Relaxed surfaces of Hf2BiTi4GaO16 (P-1)

Miller indices refer to the conventional cell with roughly a = 9.4 Å, b = 10.9 Å, c = 5.0 Å, alpha = 90.0°, beta = 93.9°, gamma = 90.0°. A slab's termination, or an adsorbate's site, needn't be the most stable one. Unless it was free, the lattice is the bulk crystal's, which may come from another functional.

A (010) slab (2 Bi, 2 Ga, 4 Hf, 32 O and 8 Ti atoms), relaxed in r2SCAN+rVV10:
48
Lattice="4.9941 0 0 -0.56 9.4141 0 0 0 24.8894" pbc="T T F"
O -0.297 5.735 7.477
O 2.097 8.396 7.517
O 4.759 1.259 7.571
O 2.486 3.54 7.568
Ti 1.133 2.397 8.19
Hf 0.878 7.048 8.447
Ti 3.655 0.1 8.53
Ti 3.64 4.665 8.521
O 2.081 1.176 9.144
O 0.143 3.529 9.197
O 2.411 5.962 9.165
O 4.475 8.319 9.189
O -0.194 5.848 10.064
O 2.007 8.328 10.124
O 4.502 1.022 10.293
O 2.693 3.747 10.264
Ti 1.164 0.083 10.67
Ga 1.036 4.568 10.744
Hf 3.366 6.998 10.984
Bi 3.583 2.403 11.532
O 1.824 5.939 11.787
O -0.097 8.186 11.782
O 1.901 1.214 11.933
O 0.281 3.449 12.047
O 4.157 5.945 12.843
O 2.536 8.18 12.957
O 4.534 1.208 13.108
O 2.614 3.455 13.102
Bi 0.855 6.991 13.357
Hf 1.071 2.396 13.905
Ga 3.402 4.826 14.145
Ti 3.273 9.311 14.22
O 1.744 5.647 14.625
O -0.065 8.372 14.596
O 2.43 1.066 14.766
O 4.632 3.546 14.825
O -0.038 1.075 15.7
O 2.026 3.432 15.725
O 4.294 5.865 15.692
O 2.356 8.218 15.746
Hf 3.559 2.346 16.442
Ti 0.797 4.729 16.369
Ti 0.782 9.294 16.36
Ti 3.304 6.997 16.7
O 1.951 5.854 17.321
O -0.322 8.135 17.319
O 2.34 0.998 17.373
O 4.734 3.659 17.412

A (010) slab (2 Bi, 2 Ga, 4 Hf, 32 O and 8 Ti atoms), relaxed in r2SCAN+rVV10 with the first 24 atoms held:
48
Lattice="4.9941 0 0 -0.56 9.4141 0 0 0 26.767" pbc="T T F"
O 2.197 3.564 11.146
O 4.883 1.037 11.186
O 4.191 5.852 11.258
O 2.452 8.262 11.295
Ti 0.819 4.801 11.721
Ti 0.806 9.288 11.721
Hf 3.603 2.377 12.114
Ti 3.333 7.03 12.456
O 2.022 1.21 12.821
O -0.067 8.096 12.838
O 0.19 3.475 12.881
O 1.73 5.976 12.853
O 4.507 1.277 13.929
O 2.711 3.398 13.914
O 4.25 5.898 13.886
O 2.418 8.164 13.946
Ti 1.107 2.344 14.311
Hf 0.837 6.997 14.653
Ti 3.635 0.085 15.046
Ti 3.621 4.572 15.046
O 1.988 1.111 15.472
O 0.25 3.522 15.509
O 2.244 5.81 15.621
O -0.443 8.337 15.581
O 1.286 3.845 8.047
O 4.856 1.089 8.536
O 2.675 3.582 8.485
O 2.652 8.127 8.509
Bi 0.883 7.085 8.675
Hf 1.047 2.379 9.431
Ti 3.38 9.382 9.648
Ga 3.204 4.696 9.975
O 1.664 5.765 10.101
O 0.021 8.351 10.08
O 2.472 1.109 10.21
O 4.652 3.545 10.397
O -0.211 5.829 16.37
O 1.969 8.265 16.557
O 4.42 1.023 16.687
O 2.776 3.609 16.666
Ga 1.237 4.678 16.792
Ti 0.501 9.406 17.119
Hf 3.394 6.995 17.336
Bi 3.558 2.289 18.092
O -0.415 8.284 18.231
O 1.788 1.247 18.258
O 1.765 5.792 18.282
O 3.154 5.529 18.72

A (-221) slab (8 Bi, 8 Ga, 16 Hf, 128 O and 32 Ti atoms), relaxed in r2SCAN+rVV10:
192
Lattice="13.3235 0 0 6.2435 12.9717 0 0 0 26.54" pbc="T T F"
O 2.113 1.308 7.524
O 5.054 8.06 7.625
O 12.546 1.494 7.791
O 7.196 5.934 7.771
O 9.668 7.842 7.891
O 15.57 8.439 7.886
O 6.428 1.082 8.033
O 9.398 1.37 7.982
O 14.035 5.862 8.147
O 12.473 8.094 8.115
O 10.451 12.337 8.05
O 17.073 12.015 8.188
Ti 14.153 2.308 8.395
O 11.095 5.314 8.406
O 4.211 5.582 8.45
O 8.962 3.719 8.463
Bi 9.081 5.895 8.469
Ti 17.365 9.207 8.502
O 14.144 11.718 8.526
O 7.453 11.802 8.542
O 2.191 3.784 8.643
Ti 12.236 12.409 8.642
Ti 2.705 0.049 8.73
Ga 7.609 2.36 8.685
Hf 10.832 2.736 8.827
Ga 5.811 6.735 8.76
O 12.033 10.372 8.758
Hf 15.728 6.629 8.885
Ti 10.742 8.927 8.91
Hf 18.841 12.608 8.946
Bi 4.169 3.504 9.038
Ti 12.599 6.484 8.985
Hf 13.972 9.559 8.952
O 5.501 10.382 8.982
Ti 15.671 12.796 9.014
O 12.778 3.426 9.337
O 6.199 3.543 9.418
Ti 7.351 9.959 9.384
O 7.116 8.104 9.607
O 9.245 9.968 9.609
O 3.859 1.497 9.684
O 15.902 10.049 9.687
O 0.993 1.163 9.78
O 4.01 7.903 9.846
O 11.054 1.033 9.879
O 14.125 7.727 9.973
O 8.201 1.208 10.081
O 11.106 7.669 10.21
O 8.746 6.018 10.485
O 12.007 12.532 10.508
O 5.872 6.191 10.666
O 9.06 12.506 10.734
O 10.592 3.705 10.762
O 12.976 5.803 10.876
O 15.828 6.057 10.877
O 13.797 10.289 10.998
O 19.048 12.41 10.974
O 4.085 3.93 11.061
O 16.009 12.23 11.052
O 7.213 10.278 11.171
Ti 4.378 0.749 11.382
Bi 12.617 3.848 11.386
Ti 7.503 7.37 11.397
O 7.804 3.552 11.503
Ti 15.788 10.449 11.455
O 14.67 3.354 11.606
O 11.039 9.913 11.599
O 17.664 9.915 11.74
Ga 11.032 0.601 11.765
Hf 5.986 4.446 11.763
Ga 9.294 4.707 11.786
Ti 14.224 7.169 11.847
Hf 9.166 10.746 11.825
Hf 1.047 0.91 11.857
O 12.522 1.809 11.926
O 5.706 2.007 11.856
Hf 4.207 7.63 11.856
O 8.973 8.426 11.921
Ti 12.412 11.138 11.861
Bi 7.739 1.481 12.022
O 15.61 8.387 12.044
Ti 2.6 4.604 12.121
Ti 10.832 7.889 12.062
Ti 5.744 10.965 12.27
O 2.996 1.449 12.441
O 10.618 6.063 12.515
O 6.14 8.088 12.479
O 7.557 5.88 12.642
O 12.721 8.012 12.562
O 9.707 1.618 12.663
O 10.776 12.239 12.691
O 13.617 12.521 12.722
O 4.297 5.786 12.816
O 7.476 12.129 12.884
O 14.687 5.753 13.078
O 17.903 12.298 13.12
O 12.255 4.068 13.42
O 15.47 10.613 13.462
O 9.357 4.237 13.656
O 12.537 10.581 13.724
O 3.217 3.845 13.818
O 6.058 4.128 13.849
O 0.883 1.776 13.877
O 9.276 10.486 13.898
O 4.113 8.354 13.978
O 6.216 10.304 14.025
O 7.594 1.946 14.099
O 10.694 8.279 14.061
Ti 11.089 5.402 14.27
Ti 14.234 11.762 14.419
Bi 2.852 1.913 14.518
O 14.547 7.98 14.496
Ti 6.002 8.478 14.478
O 11.392 1.586 14.614
O 7.861 7.94 14.619
O 4.884 1.388 14.684
Hf 9.543 2.484 14.683
Ti 4.422 5.229 14.679
Hf 7.667 5.62 14.715
Hf 12.626 8.736 14.684
Ti 15.934 9.197 14.693
Ga 12.881 2.793 14.775
O 12.493 6.452 14.8
Ga 7.54 11.659 14.754
Hf 10.848 11.92 14.777
O 9.244 0.041 14.934
O 5.795 6.454 14.941
O 9.03 12.815 15.037
Ti 14.37 5.918 15.085
Ti 9.33 8.997 15.143
Ti 6.212 2.646 15.158
Bi 17.541 12.518 15.154
O 9.62 6.088 15.369
O 14.148 4.136 15.488
O 3.036 6.077 15.542
O 12.748 12.437 15.479
O 11.109 3.957 15.566
O 14.329 10.31 15.663
O 17.181 10.563 15.664
O 7.774 3.86 15.806
O 6.242 12.662 15.778
O 10.962 10.176 15.874
O 4.827 3.835 16.032
O 8.088 10.348 16.055
O 5.727 8.697 16.33
O 2.389 2.187 16.459
O 16.032 8.639 16.567
O 12.86 2.362 16.661
O 12.824 8.464 16.693
O 9.598 2.232 16.76
O 6.731 1.898 16.856
O 14.255 6.318 16.853
O 7.589 6.399 16.931
O 9.717 8.263 16.933
O 10.634 12.823 17.122
Ti 9.483 6.407 17.156
O 17.379 12.94 17.203
Ti 14.487 3.571 17.526
Bi 12.665 12.863 17.502
Hf 11.316 3.759 17.594
O 11.332 5.984 17.558
Hf 16.186 6.807 17.588
Ti 6.091 7.439 17.63
Ti 17.558 9.882 17.555
Hf 13.082 0.659 17.712
Hf 14.429 9.738 17.655
Ti 7.885 3.345 17.81
O 4.801 5.995 17.782
Ga 11.023 9.632 17.78
Ga 2.981 1.034 17.855
Ti 4.598 3.958 17.898
O 14.642 12.583 17.897
O 2.69 4.649 18.014
O 9.381 4.564 17.998
Ti 12.793 7.159 18.038
Ti 9.76 1.087 18.145
Bi 7.753 10.472 18.071
O 12.623 10.784 18.09
O 5.739 11.053 18.134
O 7.872 12.648 18.077
O 13.085 4.351 18.352
O 4.36 8.272 18.425
O 16.123 10.504 18.393
O 4.163 2.313 18.507
O 6.382 4.03 18.49
O 1.192 2.024 18.558
O 7.165 8.525 18.649
O 11.368 1.901 18.749
O 14.587 7.927 18.654
O 9.637 10.433 18.769
O 11.78 8.306 18.915
O 8.477 2.086 19.016

A (1-10) slab (4 Bi, 4 Ga, 8 Hf, 64 O and 16 Ti atoms), relaxed in r2SCAN+rVV10 with the first 39 atoms held:
96
Lattice="4.9941 0 0 0.5568 14.3853 0 0 0 29.2739" pbc="T T F"
O 2.649 1.346 11.896
O 4.476 5.074 11.881
O 2.972 8.615 11.964
O 4.745 12.16 11.968
Bi 3.615 3.202 12.078
Ti 3.887 10.484 12.078
Ga 3.923 13.989 12.178
Ti 3.628 6.91 12.257
O 0.323 2.184 12.61
O 0.487 9.498 12.636
O 2.232 13.143 12.597
O 1.982 5.917 12.756
O 3.006 10.558 13.769
O 2.756 3.332 13.929
O 4.501 6.977 13.889
O 4.665 14.291 13.915
Ga 1.065 2.487 14.347
Ti 1.359 9.566 14.268
Ti 1.101 5.991 14.447
Bi 1.373 13.273 14.447
O 1.782 0.744 14.63
O 0.243 4.315 14.557
O 2.016 7.86 14.561
O 0.512 11.401 14.644
O 2.705 5.604 15.504
O 4.877 9.212 15.498
Ti 3.818 11.038 15.566
O 3.08 12.75 15.551
O 4.72 2.151 15.704
Ti 3.615 3.98 15.655
Hf 3.339 0.656 15.932
Hf 3.597 7.634 15.907
O 2.38 9.901 16.119
O 2.237 2.736 16.217
O 5.178 6.336 16.238
O 5.435 13.682 16.346
O 4.543 11.031 17.309
O 4.244 3.992 17.417
O 2.191 7.592 17.438
O 3.671 3.867 7.431
O 3.197 5.15 7.761
O 4.062 0.67 7.915
O 4.491 8.295 8.028
O 3.598 11.634 8.027
Ti 3.518 2.341 8.461
Ti 3.767 9.894 8.619
Hf 4.203 13.358 8.849
O 1.849 1.927 8.903
Hf 3.981 6.581 8.897
O 2.17 9.175 8.966
O 0.469 5.332 9.199
O 0.859 12.345 9.167
O 4.398 2.625 10.117
O 4.648 9.972 10.269
O 2.794 13.743 10.27
O 2.541 6.669 10.352
Hf 1.068 1.438 10.65
Hf 1.362 8.845 10.724
Ti 1.149 5.409 10.836
O 5.28 14.284 10.772
O 5.026 7.252 10.871
Ti 1.392 12.496 10.853
O 1.921 3.724 10.97
O 2.279 10.865 11.084
O 2.056 0.346 17.523
Hf 0.807 2.738 17.724
Hf 1.114 9.632 17.686
Ti 0.812 6.349 18.045
O 4.688 8.228 17.978
O 4.517 1.112 18.097
O 1.714 4.737 18.136
Ti 1.117 13.689 18.08
O 1.862 11.967 18.165
O 4.158 5.995 19.029
O 2.378 2.463 19.065
O 2.599 9.553 19.079
O 4.486 13.272 19.1
Ti 3.335 4.328 19.233
Bi 3.573 11.391 19.24
Ti 3.022 0.771 19.302
Ga 3.33 7.759 19.359
O 4.95 3.358 19.729
O 1.575 7.015 19.766
O 1.864 14.339 19.902
O 5.319 10.65 20.049
O 2.552 4.394 20.863
O 3.728 0.924 20.958
O 3.974 7.882 21.086
O 2.883 11.705 21.119
Ga 1.105 11.882 21.146
Ti 0.936 3.676 21.276
Ti 0.386 0.467 21.464
Bi 0.766 7.142 21.708
O 0.198 5.104 22.024
O 1.01 2.024 22.151
O 0.725 13.219 22.255

A (2-21) slab (8 Bi, 8 Ga, 16 Hf, 128 O and 32 Ti atoms), relaxed in r2SCAN+rVV10:
192
Lattice="14.1382 0 0 6.6705 12.7574 0 0 0 26.0161" pbc="T T F"
O 11.634 7.46 7.379
O 8.339 1.105 7.53
O 4.613 6.712 7.609
O 1.268 0.669 7.695
O 14.584 7.264 7.663
O 16.534 9.306 7.823
O 11.059 1.036 7.947
O 9.245 9.454 7.934
O 3.903 1.084 8.038
O 13.344 2.771 8.05
O 5.912 3.405 8.126
O 7.2 7.307 8.16
Bi 12.983 6.277 8.402
O 5.606 9.689 8.357
O 13.093 9.706 8.361
Ti 9.474 0.108 8.461
O 2.229 3.32 8.463
O 9.648 3.322 8.45
O 11.529 4.777 8.507
Ga 14.829 8.942 8.49
Ti 7.54 8.988 8.486
Ti 11.582 2.629 8.591
Ti 4.166 2.709 8.619
Hf 11.117 8.934 8.617
Ti 14.862 1.986 8.747
Bi 18.091 8.326 8.692
O 11.168 11.265 8.707
O 14.872 11.431 8.679
Hf 7.708 2.544 8.803
Hf 5.888 5.684 8.834
Hf 9.302 12.289 8.773
Ti 13.059 11.547 9.024
O 7.497 11.181 9.143
O 7.817 4.841 9.177
Ti 9.688 5.104 9.183
Ga 16.379 5.091 9.203
Ti 19.758 11.593 9.199
O 9.854 7.008 9.394
O 17.861 11.527 9.414
O 6.429 0.743 9.522
O 4.108 4.723 9.452
O 14.463 5.157 9.496
O 13.424 0.602 9.584
O 16.674 6.933 9.551
O 2.161 1.05 10.006
O 9.117 1.068 9.978
O 12.469 7.45 9.975
O 5.425 7.262 10.074
O 7.848 8.956 10.338
O 4.525 2.42 10.42
O 11.652 2.542 10.447
O 14.995 8.712 10.388
O 10.735 9.264 10.618
O 17.649 9.111 10.711
O 14.358 2.714 10.774
O 7.315 2.819 10.801
O 12.921 11.054 10.826
O 9.363 11.493 10.937
O 9.716 4.671 10.957
O 19.766 11.117 10.984
O 16.333 4.905 11.162
O 5.923 5.008 11.218
Ti 17.782 10.872 11.196
Ti 5.994 1.282 11.257
Ti 14.413 4.425 11.333
Bi 9.355 7.791 11.27
Ti 7.767 4.475 11.517
O 12.551 5.013 11.479
Hf 16.285 7.295 11.534
Hf 7.577 10.643 11.55
Ga 11.097 10.903 11.504
O 15.963 11.43 11.459
Hf 13.091 1.129 11.582
Hf 4.09 4.054 11.582
O 7.769 6.489 11.61
O 4.536 0.153 11.738
Ti 2.634 0.73 11.75
O 11.228 0.215 11.824
Ti 9.398 0.726 11.806
Ti 5.861 7.02 11.842
Ga 12.687 7.004 11.784
Ti 11.249 3.727 11.912
Bi 14.484 10.045 11.869
O 0.753 0.166 11.995
O 14.501 6.484 12.171
O 3.99 6.66 12.214
O 7.432 0.565 12.254
O 6.111 8.788 12.337
O 9.725 2.434 12.419
O 2.726 2.46 12.405
O 10.842 6.986 12.407
O 12.974 8.761 12.485
O 5.464 2.67 12.731
O 8.81 9.213 12.701
O 12.61 2.734 12.803
O 15.976 8.91 12.859
O 14.901 4.187 13.213
O 18.205 10.768 13.158
O 7.909 4.251 13.285
O 11.233 10.465 13.315
O 7.069 10.917 13.531
O 3.648 4.487 13.597
O 10.646 4.461 13.611
O 9.201 12.692 13.609
O 13.932 10.89 13.679
O 9.382 0.261 13.802
O 13.009 0.437 13.845
O 5.94 6.356 13.762
O 12.619 6.755 14.022
Ti 2.124 3.194 14.104
Bi 5.559 9.634 14.147
Ti 3.974 6.195 14.21
O 16.283 6.706 14.192
Ga 7.356 12.675 14.233
Ti 14.182 12.658 14.174
Ti 10.739 6.191 14.266
O 8.836 6.768 14.278
O 5.603 0.432 14.406
Hf 9.282 2.867 14.434
Hf 14.42 5.792 14.434
O 14.96 1.908 14.537
Ti 5.605 2.446 14.499
Ga 8.946 8.775 14.512
Hf 12.466 9.036 14.466
Hf 17.896 12.383 14.482
O 18.218 8.248 14.557
Ti 13.098 2.496 14.683
Bi 10.688 11.887 14.746
O 7.449 1.913 14.798
Ti 7.378 5.638 14.759
Ti 16.399 8.806 14.82
O 11.178 2.016 14.854
O 14.415 8.561 15.032
O 3.656 2.249 15.059
O 10.68 8.185 15.079
O 6.058 4.102 15.215
O 13.153 4.207 15.242
O 7.122 8.624 15.191
O 16.532 10.568 15.305
O 9.308 10.415 15.399
O 15.859 4.379 15.569
O 8.847 4.501 15.596
O 19.186 10.966 15.628
O 12.195 10.722 15.678
O 14.618 12.417 15.942
O 4.255 5.853 16.038
O 11.211 5.871 16.01
O 7.574 12.228 16.041
O 14.087 6.319 16.432
O 13.048 1.764 16.52
O 6.944 6.178 16.494
O 17.507 12.745 16.465
O 9.264 2.198 16.564
O 16.32 8.152 16.602
O 10.189 12.67 16.622
Ti 3.685 1.817 16.833
Ga 11.132 1.83 16.813
O 5.556 2.08 16.839
Ti 14.423 8.085 16.818
O 12.546 8.497 16.873
Ti 6.984 8.131 16.993
Hf 7.484 1.237 17.182
Hf 5.665 4.376 17.213
Hf 10.741 7.389 17.243
Ti 12.648 4.935 17.269
O 5.171 8.248 17.337
O 8.875 8.413 17.309
Bi 16.09 11.352 17.324
Ti 9.206 4.212 17.397
Ti 15.928 4.291 17.425
Hf 8.926 10.744 17.399
O 1.844 2.144 17.509
Ti 12.503 10.69 17.53
Ga 19.352 10.736 17.526
Bi 0.389 0.644 17.615
O 3.724 3.599 17.566
O 11.144 3.601 17.553
Ti 3.898 6.813 17.555
O 6.949 9.972 17.655
O 14.437 9.989 17.659
O 7.46 3.516 17.89
O 12.843 12.371 17.856
O 14.167 4.15 17.966
O 9.469 5.837 17.978
O 16.452 5.885 18.069
O 10.798 10.225 18.083
O 17.647 10.372 18.193
O 12.104 6.252 18.321
O 8.759 0.209 18.407
O 19.597 12.415 18.353
O 5.034 5.816 18.486
O 8.409 12.219 18.638

A (2-21) slab (8 Bi, 8 Ga, 16 Hf, 128 O and 32 Ti atoms), relaxed in r2SCAN+rVV10:
192
Lattice="14.1382 0 0 6.6705 12.7574 0 0 0 27.4302" pbc="T T F"
O 16.325 5.977 7.876
O 7.845 9.237 7.942
O 14.929 8.624 8.171
O 4.673 2.762 8.273
O 11.648 2.517 8.397
O 12.714 10.918 8.395
O 14.259 2.752 8.644
O 16.346 4.736 8.635
O 7.368 2.823 8.677
Bi 9.232 7.856 8.748
O 17.635 9.151 8.718
O 19.728 11.21 8.675
O 9.592 4.606 8.804
O 9.39 11.492 8.992
O 15.961 11.457 9.039
Ti 5.862 1.853 9.219
O 5.854 5.041 9.176
O 12.685 5.056 9.202
Hf 16.356 7.607 9.173
Ti 18.026 10.841 9.17
Ti 14.497 4.348 9.298
Ti 7.827 4.455 9.335
O 7.684 6.523 9.265
Hf 7.493 10.575 9.283
Hf 12.986 1.281 9.439
Bi 14.337 10.141 9.376
Ga 11.222 11.302 9.35
O 11.191 0.173 9.488
O 0.765 0.301 9.467
O 4.516 0.406 9.471
Ti 11.088 3.761 9.499
Hf 4.058 4.188 9.572
Ti 2.56 0.608 9.753
Ti 9.358 0.593 9.849
Ti 5.895 6.842 9.925
O 3.97 6.55 9.963
Ga 12.829 6.818 9.958
O 7.454 0.517 10.072
O 14.713 6.431 10.104
O 6.088 8.741 10.097
O 2.705 2.456 10.221
O 10.91 6.905 10.246
O 12.955 8.698 10.194
O 9.723 2.345 10.3
O 8.809 9.093 10.427
O 5.412 2.821 10.708
O 12.573 2.769 10.708
O 15.847 8.959 10.733
O 18.256 10.782 11.026
O 14.934 4.08 11.07
O 11.272 10.537 11.07
O 7.923 4.291 11.167
O 7.051 10.961 11.314
O 13.906 10.878 11.388
O 2.497 0.024 11.517
O 10.637 4.456 11.51
O 9.412 0.052 11.611
O 13.028 0.429 11.605
O 3.541 4.54 11.553
O 5.958 6.394 11.68
Ti 10.74 6.236 11.941
O 12.756 6.697 11.901
Ti 14.096 12.643 11.912
Ti 2.257 2.969 12.042
Bi 5.622 9.559 11.964
O 5.604 0.396 12.113
Ti 3.97 6.231 12.2
O 8.842 6.743 12.175
Hf 12.561 9.054 12.189
Ga 7.322 12.621 12.172
Hf 9.384 2.901 12.309
Hf 14.549 5.696 12.264
O 16.287 6.752 12.252
O 18.17 8.265 12.292
Ga 8.973 8.745 12.253
O 14.897 1.839 12.448
Hf 17.96 12.386 12.399
O 7.534 1.941 12.49
Ti 12.988 2.415 12.476
Ti 16.249 8.756 12.472
Ti 5.685 2.457 12.559
Ti 7.547 5.476 12.65
Bi 10.768 11.838 12.592
O 11.133 1.845 12.677
O 10.776 8.234 12.802
O 3.706 2.205 12.901
O 14.391 8.589 12.975
O 16.563 10.554 13.028
O 13.135 4.145 13.102
O 7.169 8.753 13.064
O 9.274 10.471 13.077
O 5.976 4.145 13.165
O 15.84 4.298 13.428
O 19.234 10.957 13.44
O 8.826 4.447 13.548
O 12.225 10.639 13.58
O 11.232 5.935 13.882
O 14.504 12.499 13.851
O 4.219 6.084 14.002
O 7.495 12.182 13.991
O 6.923 6.236 14.328
O 14.083 6.236 14.266
O 12.89 1.628 14.366
O 10.167 12.584 14.402
O 17.455 12.668 14.353
O 5.668 1.793 14.455
O 16.352 8.177 14.529
O 9.283 2.147 14.628
Ti 12.512 4.906 14.78
O 8.926 8.536 14.753
Bi 15.961 11.3 14.838
Ti 14.373 7.925 14.871
O 12.525 8.441 14.94
Ti 3.81 1.626 14.958
Ti 7.071 7.967 14.954
O 5.162 8.543 14.982
Hf 8.769 10.753 15.032
O 1.889 2.117 15.138
Hf 10.675 7.48 15.122
Hf 7.497 1.327 15.241
Ga 11.086 1.637 15.177
O 3.771 3.63 15.178
Ti 16.088 4.15 15.231
Hf 5.51 4.686 15.166
O 11.216 3.639 15.255
O 14.455 9.985 15.317
Ga 19.407 10.518 15.258
Ti 17.801 7.412 15.388
Bi 14.437 0.822 15.466
O 7.302 3.685 15.529
Ti 9.319 4.145 15.489
Ti 12.633 10.496 15.518
O 14.101 3.988 15.751
O 7.031 9.953 15.825
O 10.647 10.33 15.819
O 16.518 5.842 15.878
O 9.422 5.925 15.92
O 17.562 10.358 15.914
O 12.823 12.261 16.042
O 19.678 12.178 16.116
O 12.135 6.091 16.263
O 5.125 6.302 16.36
O 8.473 12.357 16.404
O 15.457 12.602 16.36
O 4.211 1.423 16.697
O 7.485 7.612 16.723
O 14.647 7.56 16.722
O 11.25 1.288 17.003
O 10.336 8.036 17.13
O 7.103 1.683 17.236
O 9.148 3.476 17.184
O 17.353 7.926 17.209
O 13.97 1.64 17.333
O 5.346 3.951 17.326
O 12.605 9.865 17.358
Ti 14.164 3.539 17.505
Ga 7.23 3.564 17.472
O 16.089 3.832 17.467
Ti 10.701 9.789 17.581
Ti 17.499 9.773 17.677
Hf 16.001 6.194 17.858
Ti 8.971 6.621 17.931
O 8.868 10.208 17.942
Hf 7.073 9.101 17.991
O 15.543 9.976 17.96
O 19.293 10.08 17.964
Bi 5.722 0.24 18.054
Ti 12.232 5.927 18.095
Ti 5.561 6.033 18.132
Ga 15.507 11.837 18.08
Hf 19.236 12.564 18.148
O 12.374 3.858 18.165
O 7.373 5.325 18.229
Ti 14.197 8.529 18.212
Hf 3.703 2.775 18.257
O 14.205 5.34 18.254
Ti 8.703 12.298 18.26
O 17.34 11.647 18.438
O 10.768 11.682 18.392
O 10.467 5.776 18.626
O 2.423 1.231 18.712
Bi 10.827 2.526 18.683
O 3.713 5.645 18.795
O 5.8 7.629 18.786
O 12.691 7.559 18.753
O 7.001 11.929 18.755
O 8.41 7.865 19.034
O 14.015 12.221 19.035
O 15.386 7.619 19.157
O 5.13 1.757 19.26
O 12.214 1.144 19.488
O 3.733 4.404 19.554

A (1-10) slab (4 Bi, 4 Ga, 8 Hf, 64 O and 16 Ti atoms), relaxed in r2SCAN+rVV10:
96
Lattice="4.9941 0 0 0.5568 14.3853 0 0 0 28.2457" pbc="T T F"
O 2.891 2.273 7.565
O 3.373 9.486 7.626
O 4.713 6.153 7.667
O 5.161 13.122 7.747
O 0.463 3.156 8.133
O 2.426 6.941 8.203
O 0.888 10.432 8.179
O 2.601 13.991 8.238
Ti 1.481 1.366 8.281
Bi 1.308 5.12 8.276
Ga 1.815 8.749 8.328
Ti 1.514 12.236 8.357
Ti 3.836 2.753 9.092
Ti 4.175 10.093 9.09
O 4.786 0.978 9.194
O 3.055 4.526 9.173
O 3.321 11.74 9.231
O 0.338 8.301 9.455
Hf 4.17 13.66 9.618
Hf 3.928 6.827 9.654
O 2.277 1.725 9.892
O 2.828 8.824 10.003
O 0.768 12.406 10.047
O 0.406 5.405 10.115
O 4.5 2.77 10.972
O 4.77 10.119 11.147
O 2.626 6.502 11.238
O 2.72 13.751 11.163
Hf 1.029 1.426 11.537
Hf 1.355 8.856 11.497
O 5.235 14.301 11.679
O 1.85 3.715 11.835
Ti 1.181 5.467 11.91
O 5.102 7.252 11.882
O 2.261 10.874 11.902
Ti 1.401 12.501 11.853
O 2.636 1.338 12.772
Bi 3.596 3.208 12.849
O 4.464 5.068 12.77
O 2.961 8.598 12.82
Ti 3.945 10.431 12.8
O 4.736 12.166 12.851
Ti 3.594 6.894 13.124
Ga 3.922 13.982 13.057
O 0.285 2.173 13.46
O 0.497 9.478 13.499
O 2.229 13.165 13.506
O 1.974 5.932 13.617
O 3.014 10.543 14.629
O 2.759 3.311 14.74
O 4.491 6.997 14.747
O 4.703 14.302 14.785
Ti 1.393 9.581 15.122
Ga 1.066 2.493 15.188
O 0.251 4.31 15.395
Ti 1.043 6.045 15.445
O 2.026 7.877 15.426
Bi 1.392 13.267 15.397
O 1.795 0.752 15.474
O 0.524 11.408 15.475
O 2.727 5.602 16.344
Ti 3.806 11.008 16.336
Ti 3.587 3.975 16.393
O 4.88 9.223 16.364
O 3.138 12.761 16.411
O 4.747 2.174 16.566
Hf 3.402 0.664 16.709
Hf 3.633 7.619 16.749
O 2.361 9.973 17.007
O 2.268 2.724 17.082
O 5.212 6.356 17.099
O 5.482 13.705 17.274
O 4.581 11.07 18.13
O 4.22 4.069 18.198
O 2.16 7.651 18.242
O 2.154 0.365 18.353
Hf 0.818 2.815 18.627
Hf 1.06 9.648 18.591
O 4.649 8.174 18.79
O 1.667 4.735 19.015
O 4.639 1.112 19.051
O 1.933 11.949 19.073
Ti 0.813 6.382 19.156
Ti 1.152 13.722 19.154
Ti 3.474 4.24 19.889
Ga 3.172 7.727 19.917
Ti 2.95 0.724 19.964
O 2.387 2.484 20.008
O 2.562 9.534 20.042
Bi 3.68 11.355 19.97
O 4.1 6.043 20.067
O 4.525 13.32 20.112
O 4.82 3.353 20.499
O 1.615 6.989 20.619
O 5.269 10.323 20.579
O 2.097 14.203 20.681
